Relaxed structures: Pd3Bi with Au on 12 of 24 Pd sites and Pb on 4 of 8 Bi sites

The cell and atoms relaxed within their starting symmetry. The learned potential PET-MAD chose the sites of any additives.

The crystal (Au12Bi4Pb4Pd12), relaxed in r2SCAN:
32
Lattice="8.0931 -0.6589 0.0181 -1.788 7.9232 0.0074 -3.1325 -3.6217 9.4775" pbc="T T T"
Pd 4.458 2.5 0.05
Au 6.781 0.45 0.097
Au -0.878 3.95 0.063
Bi 1.755 1.755 0.26
Bi 0.754 5.876 2.14
Au 0.219 0.22 2.348
Pd -2.038 5.378 2.255
Au 5.5 -1.079 2.382
Au 3.25 3.777 2.355
Pb 5.717 1.894 2.535
Pd 0.437 3.061 2.51
Pd 3.142 0.774 2.595
Pd 1.418 -1.148 4.556
Bi -1.422 -1.82 4.745
Pd -1.207 1.142 4.698
Au 1.819 4.587 4.673
Pb 1.539 1.647 4.792
Au -1.044 4.01 4.796
Au 4.191 -0.455 4.877
Pd 4.174 2.564 4.868
Au 0.061 -0.16 6.998
Pd 0.17 2.73 7.037
Pb 2.234 -2.248 7.079
Pd 2.869 0.623 7.126
Pb -2.532 2.114 7.055
Au 2.89 3.614 7.138
Pd -2.427 4.913 7.228
Au -2.777 -0.844 7.297
Pd -1.222 0.966 9.309
Pd -3.832 3.196 9.328
Bi 1.506 1.706 9.365
Au -0.928 3.907 9.456
